Relaxed surfaces of HfMg2Te4 (P4122)

Miller indices refer to the conventional cell with roughly a = 8.4 Å, c = 11.9 Å. A slab's termination, or an adsorbate's site, needn't be the most stable one. Unless it was free, the lattice is the bulk crystal's, which may come from another functional.

A (001) slab (8 Hf, 16 Mg and 32 Te atoms), relaxed in r2SCAN+rVV10 with the first 26 atoms held:
56
Lattice="8.5543 0 0 0 17.1086 0 0 0 26.9268" pbc="T T F"
Te 4.111 6.449 11.928
Te 0.122 6.476 11.879
Te 0.122 15.03 11.879
Te 4.111 15.004 11.928
Hf 2.193 0 11.973
Te 4.111 2.105 12.017
Mg 2.146 4.277 11.973
Hf 2.193 8.554 11.973
Te 4.111 10.659 12.017
Mg 2.146 12.831 11.973
Te 0.122 2.078 12.066
Te 0.122 10.633 12.066
Mg 6.397 6.397 13.463
Mg 6.397 14.952 13.463
Te 2.078 0.122 14.861
Te 2.105 4.111 14.91
Te 2.078 8.677 14.861
Te 2.105 12.665 14.91
Te 6.476 0.122 15.048
Mg 4.277 2.146 14.954
Hf 0 2.193 14.954
Te 6.449 4.111 14.999
Te 6.476 8.677 15.048
Hf 0 10.747 14.954
Mg 4.277 10.701 14.954
Te 6.449 12.665 14.999
Te 6.493 8.204 8.499
Te 6.448 16.666 8.514
Te 6.981 12.661 8.737
Te 2.327 13.226 8.729
Te 6.689 4.229 8.812
Te 2.229 4.641 8.857
Te 1.957 8.547 9.062
Mg 0.752 11.026 9.14
Te 2.003 0.025 9.155
Mg 4.642 6.129 9.177
Hf 0.011 6.279 9.16
Hf 0.144 15.092 9.168
Mg 4.825 14.525 9.279
Mg 6.414 1.842 10.263
Mg 6.283 10.312 10.307
Mg 1.762 14.838 16.615
Mg 1.843 6.46 16.69
Mg 6.155 4.871 17.686
Hf 6.343 8.668 17.775
Te 0.129 10.456 17.776
Mg 6.742 12.502 17.772
Hf 6.353 17.058 17.76
Mg 2.557 0.798 17.858
Te 8.55 1.896 17.891
Te 4.24 6.8 18.11
Te 4.571 10.809 18.119
Te 4.789 2.34 18.166
Te 3.984 15.537 18.238
Te 8.092 14.93 18.396
Te 8.219 6.555 18.457

A (110) slab (8 Hf, 16 Mg and 32 Te atoms), relaxed in r2SCAN+rVV10 with the first 26 atoms held:
56
Lattice="11.9268 0 0 0 12.0976 0 0 0 27.0976" pbc="T T F"
Te 11.882 4.631 11.895
Te 8.99 7.467 11.895
Te 3.075 1.383 11.993
Hf 5.963 1.55 11.998
Mg 8.945 4.542 12.042
Mg 0 7.555 12.042
Hf 2.982 10.547 11.998
Te 5.87 10.715 11.993
Te 6.008 4.395 12.131
Te 2.937 7.702 12.131
Te 8.852 1.556 12.166
Te 0.093 10.542 12.166
Mg 1.491 3.05 13.549
Mg 7.454 9.047 13.549
Te 6.057 1.556 14.932
Te 2.888 10.542 14.932
Te 8.901 4.395 14.967
Te 0.044 7.702 14.967
Te 11.834 1.383 15.105
Hf 8.945 1.55 15.099
Mg 5.963 4.542 15.055
Mg 2.982 7.555 15.055
Hf 0 10.547 15.099
Te 9.038 10.715 15.105
Te 3.026 4.631 15.202
Te 5.919 7.467 15.202
Te 2.727 5.049 8.637
Te 11.664 7.453 8.65
Te 6.084 7.722 8.602
Te 0.283 1.862 8.661
Te 8.923 10.455 8.796
Te 8.997 4.752 8.902
Te 5.832 1.488 9.165
Hf 11.776 4.587 9.182
Hf 8.829 7.652 9.192
Mg 2.392 7.922 9.233
Te 3.043 10.596 9.158
Mg 6.056 10.621 9.204
Mg 3.065 2.185 9.295
Mg 10.565 0.105 10.27
Mg 4.725 6.056 10.388
Mg 10.688 6.041 16.71
Mg 4.602 11.993 16.828
Mg 9.028 9.913 17.803
Mg 0.092 1.477 17.893
Te 9.006 1.502 17.939
Mg 8.356 4.176 17.865
Hf 2.865 4.445 17.905
Hf 5.813 7.511 17.916
Te 11.795 10.609 17.933
Te 3.033 7.345 18.196
Te 2.959 1.643 18.301
Te 5.7 4.645 18.448
Te 6.247 10.236 18.437
Te 0.121 4.375 18.496
Te 8.691 7.049 18.461

A (001) slab (4 Hf, 8 Mg and 16 Te atoms), relaxed in r2SCAN+rVV10 with the first 14 atoms held:
28
Lattice="8.5543 0 0 0 8.5543 0 0 0 25.5293" pbc="T T F"
Mg 6.397 6.397 10.482
Te 2.078 0.122 11.879
Te 2.105 4.111 11.928
Mg 4.277 2.146 11.973
Hf 0 2.193 11.973
Te 6.449 4.111 12.017
Te 6.476 0.122 12.066
Mg 2.157 6.397 13.463
Te 4.444 2.105 14.91
Te 8.432 2.078 14.861
Hf 6.362 0 14.954
Mg 6.408 4.277 14.954
Te 4.444 6.449 14.999
Te 8.432 6.476 15.048
Te 4.36 6.992 8.601
Te 3.751 2.331 8.68
Te 0.251 6.478 8.654
Te 8.477 2.042 8.981
Hf 1.963 0.074 9.176
Mg 5.979 0.833 9.228
Mg 2.471 4.854 9.298
Mg 2.149 1.845 16.741
Te 6.594 0.017 17.683
Mg 3.948 6.171 17.773
Hf 8.501 6.367 17.778
Te 1.837 4.301 18.005
Te 6.33 4.623 18.075
Te 2.076 8.204 18.446

A (100) slab (16 Hf, 32 Mg and 64 Te atoms), relaxed in r2SCAN+rVV10 with the first 60 atoms held:
112
Lattice="11.9268 0 0 0 17.1086 0 0 0 32.1086" pbc="T T F"
Te 3.075 2.078 11.821
Te 2.888 6.476 11.821
Te 3.075 10.633 11.821
Te 2.888 15.03 11.821
Hf 5.963 2.193 11.944
Hf 0 6.362 11.944
Hf 5.963 10.747 11.944
Hf 0 14.916 11.944
Te 8.852 2.078 12.066
Te 9.038 6.476 12.066
Te 8.852 10.633 12.066
Te 9.038 15.03 12.066
Te 6.057 0.122 14.022
Te 6.008 4.111 14.049
Te 11.882 4.444 14.049
Te 11.834 8.432 14.022
Te 6.057 8.677 14.022
Te 6.008 12.665 14.049
Te 11.882 12.998 14.049
Te 11.834 16.986 14.022
Hf 8.945 0 14.136
Mg 1.491 2.157 14.1
Mg 8.945 4.277 14.09
Mg 4.473 6.397 14.1
Hf 8.945 8.554 14.136
Mg 1.491 10.711 14.1
Mg 8.945 12.831 14.09
Mg 4.473 14.952 14.1
Te 8.901 2.105 16.054
Te 8.99 6.449 16.054
Te 8.901 10.659 16.054
Te 8.99 15.004 16.054
Mg 5.963 2.146 16.221
Mg 0 6.408 16.221
Mg 5.963 10.701 16.221
Mg 0 14.962 16.221
Te 3.026 2.105 16.387
Te 2.937 6.449 16.387
Te 3.026 10.659 16.387
Te 2.937 15.004 16.387
Hf 2.982 0 18.305
Mg 10.436 2.157 18.341
Mg 7.454 6.397 18.341
Hf 2.982 8.554 18.305
Mg 10.436 10.711 18.341
Mg 7.454 14.952 18.341
Te 5.87 0.122 18.419
Te 5.919 4.111 18.393
Mg 2.982 4.277 18.351
Te 0.044 4.444 18.393
Te 0.093 8.432 18.419
Te 5.87 8.677 18.419
Te 5.919 12.665 18.393
Mg 2.982 12.831 18.351
Te 0.044 12.998 18.393
Te 0.093 16.986 18.419
Te 3.075 2.078 20.376
Te 2.888 6.476 20.376
Te 3.075 10.633 20.376
Te 2.888 15.03 20.376
Te 8.698 9.659 7.631
Te 9.192 16.004 7.631
Te 3.245 10.617 7.722
Te 2.719 15.046 7.722
Te 2.793 2.093 7.788
Te 3.171 6.461 7.788
Mg 6.028 10.339 8.254
Mg 11.862 15.324 8.254
Mg 5.396 2.108 8.395
Mg 0.568 6.446 8.395
Mg 10.233 10.885 9.524
Mg 7.657 14.777 9.524
Hf 3.051 8.602 9.635
Hf 2.912 17.061 9.635
Mg 2.982 12.831 9.66
Mg 2.982 4.277 9.824
Te 5.968 12.672 9.835
Te 11.922 12.991 9.835
Te 6.089 4.179 9.933
Te 11.801 4.375 9.933
Mg 9.329 0.272 10.02
Mg 8.562 8.283 10.02
Te 0.108 8.655 9.984
Te 5.856 17.008 9.984
Te 0.159 0.199 10.268
Te 5.805 8.356 10.268
Te 8.824 2.394 20.524
Te 9.066 6.16 20.524
Te 8.85 10.418 20.577
Hf 5.94 10.753 20.621
Hf 0.023 14.91 20.621
Te 9.04 15.244 20.577
Hf 5.905 2.245 20.666
Hf 0.058 6.31 20.666
Mg 0.392 10.84 21.177
Mg 5.571 14.823 21.177
Mg 0.692 2.237 21.769
Mg 5.271 6.317 21.769
Mg 8.945 12.831 21.977
Te 6.172 0.042 22.532
Hf 9.002 0.496 22.49
Hf 8.888 8.059 22.49
Te 11.719 8.513 22.532
Te 6.089 8.758 22.672
Te 6.213 12.648 22.716
Te 11.677 13.015 22.716
Te 11.801 16.905 22.672
Te 5.93 3.958 22.835
Te 0.034 4.596 22.835
Mg 8.945 4.277 23.083
Te 9.074 1.957 24.697
Te 8.816 6.597 24.697

A (103) slab (12 Hf, 24 Mg and 48 Te atoms), relaxed in r2SCAN+rVV10 with the first 38 atoms held:
84
Lattice="8.5543 0 0 0 28.2991 0 0 0 28.0768" pbc="T T F"
Mg 2.157 10.124 12.007
Mg 6.397 24.241 12.022
Te 2.078 26.896 12.329
Te 2.105 12.845 12.435
Te 6.449 12.807 12.355
Te 4.444 5.65 12.491
Te 8.432 5.695 12.524
Te 4.111 19.738 12.519
Te 6.476 26.975 12.498
Te 0.122 19.735 12.575
Mg 6.408 3.661 13.366
Hf 2.193 17.811 13.366
Te 8.432 1.628 14.208
Te 4.444 1.673 14.241
Te 6.476 8.646 14.235
Te 0.122 15.887 14.158
Te 4.111 15.883 14.213
Te 2.105 22.777 14.297
Te 2.078 8.725 14.404
Te 6.449 22.814 14.378
Mg 6.397 11.381 14.711
Mg 2.157 25.497 14.726
Hf 0 21.056 15.146
Hf 0 6.808 15.192
Mg 4.277 6.85 15.172
Mg 2.146 13.932 15.169
Mg 4.277 21.014 15.166
Hf 6.362 28.082 15.169
Mg 2.157 2.367 15.612
Mg 6.397 16.483 15.627
Te 2.078 19.139 15.934
Te 6.449 5.05 15.96
Te 2.105 5.087 16.04
Te 4.111 11.981 16.125
Te 6.476 19.218 16.103
Te 4.444 26.191 16.096
Te 8.432 26.236 16.129
Te 0.122 11.977 16.18
Te 3.816 26.867 8.247
Mg 2.039 0.558 8.657
Te 8.545 27.103 8.883
Mg 5.981 27.625 9.738
Hf 2.059 25.349 10.055
Te 6.453 16.061 10.266
Te 6.276 2.025 10.444
Te 0.085 23.417 10.366
Te 4.161 23.562 10.435
Te 1.825 2.464 10.539
Te 0.126 8.877 10.47
Te 4.273 9.053 10.518
Te 1.997 16.469 10.853
Mg 2.211 7.076 11.452
Hf 8.494 0.608 11.588
Mg 2.162 21.952 11.637
Mg 3.893 0.974 11.713
Hf 6.402 7.701 11.703
Mg 4.348 14.647 11.698
Hf 8.483 14.627 11.749
Mg 6.381 18.296 11.789
Hf 2.222 9.863 17.107
Mg 6.386 24.523 17.441
Te 6.542 1.083 17.593
Te 0.001 8.233 17.756
Te 8.379 22.299 17.843
Te 4.14 8.12 17.97
Te 6.49 15.018 17.984
Te 4.491 22.378 17.966
Te 2.077 1.123 18.177
Te 2.07 15.13 18.201
Mg 6.31 9.739 18.317
Mg 1.976 17.921 18.486
Hf 8.541 27.543 18.527
Hf 6.362 20.341 18.608
Mg 4.089 27.438 18.62
Hf 0.133 13.044 18.653
Mg 4.267 13.152 18.651
Mg 2.13 23.52 18.81
Te 2.109 11.363 19.642
Mg 6.452 17.134 19.608
Te 4.333 18.823 19.835
Te 6.402 26.147 19.811
Te 1.948 25.932 19.917
Te 6.498 11.895 20.045
Te 8.404 18.966 20.052

A (001) slab (8 Hf, 16 Mg and 32 Te atoms), relaxed in r2SCAN+rVV10 with the first 16 atoms held:
56
Lattice="8.5543 0 0 0 17.1086 0 0 0 27.1134" pbc="T T F"
Mg 6.397 6.397 12.066
Mg 6.397 14.952 12.066
Te 2.078 0.122 13.463
Te 2.105 4.111 13.512
Te 2.078 8.677 13.463
Te 2.105 12.665 13.512
Te 6.476 0.122 13.65
Mg 4.277 2.146 13.557
Hf 0 2.193 13.557
Te 6.449 4.111 13.601
Te 6.476 8.677 13.65
Hf 0 10.747 13.557
Mg 4.277 10.701 13.557
Te 6.449 12.665 13.601
Mg 2.157 6.397 15.048
Mg 2.157 14.952 15.048
Te 6.472 16.728 7.061
Te 6.729 12.88 7.364
Te 2.202 13.234 7.438
Te 1.789 0.103 7.75
Mg 4.615 14.697 7.767
Hf 0.064 14.976 7.988
Mg 6.437 11.139 9.362
Mg 5.908 0.613 9.531
Te 4.285 6.671 10.222
Te 0.174 6.491 10.276
Mg 2.228 12.842 10.327
Hf 2.001 0.274 10.469
Te 3.941 2.352 10.534
Te 4.043 10.653 10.534
Te 4.203 15.365 10.532
Te 0.259 10.604 10.608
Te 8.247 1.954 10.736
Te 0.251 14.978 10.746
Mg 2.326 4.759 10.79
Hf 2.161 8.393 10.755
Mg 6.228 13.314 16.323
Te 8.304 6.424 16.368
Te 0.307 10.508 16.378
Hf 6.393 16.947 16.358
Te 8.295 2.05 16.505
Te 4.512 2.099 16.579
Te 4.352 6.81 16.582
Hf 6.553 8.828 16.644
Te 4.614 10.907 16.579
Mg 6.326 4.288 16.787
Te 8.381 15.045 16.838
Te 4.269 15.225 16.891
Mg 2.646 9.167 17.582
Mg 2.117 2.585 17.752
Hf 8.491 6.421 19.126
Mg 3.94 6.142 19.346
Te 6.765 8.658 19.364
Te 1.825 4.325 19.749
Te 6.352 4.68 19.675
Te 2.082 8.174 20.053
